Relaxed point defects in BiV3O9 (C2221)

Each is one defect in a periodic cell, named by the atoms that it adds and removes. Nearby atoms may have rearranged, and its site needn't be the most stable one. Unless it was free, the lattice is the bulk crystal's, which may come from another functional.

Si in place of one V atom (Bi6O54SiV17, charge +3), loosely relaxed in r2SCAN:
78
Lattice="-4.4984 -5.8893 7.5213 -4.4984 5.8893 7.5213 -8.9968 0 -7.5213" pbc="T T T"
O -7.562 0.094 -5.318
V -6.626 0.445 -3.963
O -9.095 -1.694 -3.755
Bi -10.623 0.045 -3.732
O -7.614 0.591 -2.613
O -10.494 0.038 -1.183
V -9.347 -3.635 -0.299
O -6.062 -1.59 -0.305
Bi -7.794 0.221 -0.286
O -3.289 0.878 -0.165
O -6.025 1.506 -0.179
V -2.276 -0.508 0.013
O -10.69 -4.508 0.145
O -9.497 -2.012 0.081
O -12.117 -1.98 0.237
O -8.749 2.178 0.184
V -11.067 -0.505 0.282
O -13.324 3.268 0.523
O -12.402 0.575 0.65
V -13.533 -2.782 0.856
O -1.626 -0.525 1.551
O -10.013 0.021 1.611
O -7.152 -0.082 1.891
O -4.762 -2.011 2.077
O -13.308 -3.095 2.637
O -12.166 1.911 3.037
O -7.818 -2.218 3.153
O -3.487 1.173 3.184
O -15.114 1.936 3.157
O -9.237 2.418 3.16
V -8.673 4.027 3.172
O -10.104 -4.002 3.328
O -14.341 -0.682 3.511
V -7.131 -0.288 3.521
Bi -10.473 0.761 3.555
O -11.562 -1.065 3.667
V -4.535 -2.137 3.848
V -13.579 2.552 3.81
O -9.976 5.029 3.832
V -13.065 -1.844 3.866
O -6.286 1.289 3.878
O -4.613 3.615 3.861
O -7.494 -4.793 4.009
V -8.513 -3.479 3.988
V -4.68 1.962 4.091
O -7.321 4.218 4.137
O -4.7 -3.705 4.286
O -2.985 -1.52 4.276
O -8.655 -0.009 4.333
O -5.855 -1.183 4.515
O -13.277 -2.465 5.387
O -10.942 1.352 5.472
O -13.687 2.037 5.462
O -8.721 -2.91 5.679
O -4.233 1.669 5.775
O -5.578 5.345 6.298
O -11.681 -1.24 6.655
Si -10.939 1.007 7.038
V -8.994 -3.698 7.237
O -7.806 3.962 7.247
O -14.782 -1.456 7.317
V -13.222 -2.067 7.4
O -10.674 -0.562 7.49
Bi -16.712 -0.311 7.546
V -4.586 1.728 7.495
O -4.665 -4.258 7.657
Bi -7.604 -0.547 7.715
O -9.607 1.716 7.73
O -6.165 1.166 7.789
O -12.285 1.573 7.752
V -9.346 3.466 7.92
O -5.915 -1.819 8.1
O -8.716 -2.518 8.369
O -12.761 -1.427 9.074
O -7.906 -0.086 9.819
V -6.777 0.331 11.045
Bi -10.08 -0.244 11.629
O -7.55 0.146 12.498

Si in place of one V atom (Bi6O54SiV17, charge +2, atomic moments summing to 0.8 μB), loosely relaxed in r2SCAN:
78
Lattice="-4.4984 -5.8893 7.5213 -4.4984 5.8893 7.5213 -8.9968 0 -7.5213" pbc="T T T"
O -7.633 -0.179 -5.01
Bi -10.296 0.213 -3.717
V -6.882 -0.624 -3.542
O -7.679 0.046 -2.236
O -10.626 0.442 -1.436
O -12.172 -1.624 -0.57
O -9.137 -2.237 -0.159
O -6.19 -1.66 -0.169
O -3.359 -1.34 -0.076
V -11.373 -0.147 -0.073
V -2.231 -0.019 -0.031
O -8.872 2.13 -0.017
O -10.871 4.062 0.045
Bi -7.767 -0.045 0.067
O -6.002 1.36 0.148
V -9.23 3.721 0.223
O -10.71 -4.395 0.52
O -12.599 0.915 0.565
V -9.299 -3.538 0.831
O -13.507 3.635 0.777
O -10.225 -0.268 1.219
O -1.422 -0.005 1.43
O -13.517 -2.003 1.785
O -8.735 4.211 1.836
O -4.774 -2.48 2.1
O -9.196 -2.905 2.532
O -7.574 -0.32 2.475
O -11.615 1.418 3.23
O -14.521 1.699 3.222
Bi -10.034 -0.112 3.384
V -13.288 -2.099 3.509
O -2.926 1.61 3.456
O -5.794 1.843 3.47
O -8.43 1.924 3.475
V -8.567 3.619 3.502
V -15.624 0.338 3.679
V -4.405 -2.011 3.759
O -11.722 -1.526 3.832
V -6.832 0.403 3.811
O -10.004 -5.235 3.852
O -2.807 -1.499 3.92
V -12.974 2.118 3.944
V -8.978 -3.899 4.001
O -13.546 -3.649 4.027
O -7.429 -4.451 4.085
O -14.584 -1.03 4.079
V -4.272 2.476 4.06
O -12.778 3.772 4.062
O -5.459 -0.661 4.192
O -7.252 4.384 4.15
O -10.132 4.01 4.276
O -4.784 -3.359 4.659
O -7.799 0.12 5.184
O -9.351 -2.994 5.473
O -13.141 1.361 5.528
O -4.281 2.351 5.809
O -10.795 0.365 5.979
O -5.575 5.566 6.236
O -12.853 -1.091 6.614
Si -12.39 0.437 6.617
O -10.207 -0.367 6.959
O -6.102 -1.574 7.082
V -9.216 -3.547 7.192
O -7.693 -4.474 7.271
O -9.047 1.997 7.255
O -4.746 -3.988 7.449
Bi -7.753 -0.036 7.465
V -4.708 2.198 7.499
V -4.697 -2.349 7.592
O -6.277 1.625 7.621
Bi -16.871 -0.151 7.812
V -9.254 3.519 7.87
O -12.428 1.2 8.028
O -9.044 -2.23 8.153
O -7.652 0.213 9.883
O -8.711 -1.792 11.26
Bi -9.865 0.229 11.685
O -7.623 0.512 12.54

One interstitial H atom (Bi4HO36V12, net moment 1 μB), relaxed in r2SCAN with the lattice free:
53
Lattice="8.8589 -0.4173 0.1615 -4.0012 -5.8719 7.62 -17.1535 -11.1618 -0.2057" pbc="T T T"
O -14.655 -9.683 0.051
Bi 1.345 -0.45 0.051
O -3.903 -8.13 0.197
Bi -3.165 -5.9 0.237
O 5.968 -1.667 0.247
V -9.07 -7.881 0.406
V 4.504 -2.549 0.438
O -11.954 -10.375 0.494
O 0.373 -2.463 0.684
O -1.232 -7.005 0.836
O -9.146 -11.355 0.912
O -5.682 -6.006 0.952
O -8.402 -8.462 1.931
O -15.368 -11.581 2.002
O 4.248 -2.885 2.161
O -3.256 -5.563 2.288
O -4.776 -10.057 3.237
O -2.658 -8.053 3.205
O -0.992 -4.578 3.308
V -14.547 -11.108 3.401
O 1.813 -4.518 3.467
V -12.401 -13.639 3.578
O -10.81 -13.156 3.613
V -8.133 -7.86 3.577
V -2.028 -6.205 3.572
Bi -5.307 -5.36 3.71
O -16.88 -13.355 3.756
Bi -9.056 -11.808 3.763
O -11.042 -10.217 3.831
O -6.581 -7.33 3.795
V -3.267 -9.415 3.971
O -0.306 -6.992 3.988
O -13.457 -12.313 4.096
V 0.342 -3.876 4.058
O -12.649 -14.996 4.484
O -8.555 -9.191 4.629
O -6.841 -11.256 4.697
O -2.832 -5.964 4.963
O -16.868 -15.459 5.571
H -8.332 -9.345 5.593
O -3.733 -8.932 5.614
O -9.436 -11.907 5.9
O 3.182 -6.003 6.105
O -11.684 -13.195 7.045
V -10.552 -11.851 7.181
O -8.209 -9.484 7.161
V -17.072 -15.159 7.289
O -13.87 -14.975 7.287
V -3.917 -9.586 7.253
O -2.644 -10.812 7.374
O -0.794 -7.548 7.432
V -14.432 -17.021 7.489
O -5.398 -10.242 7.51
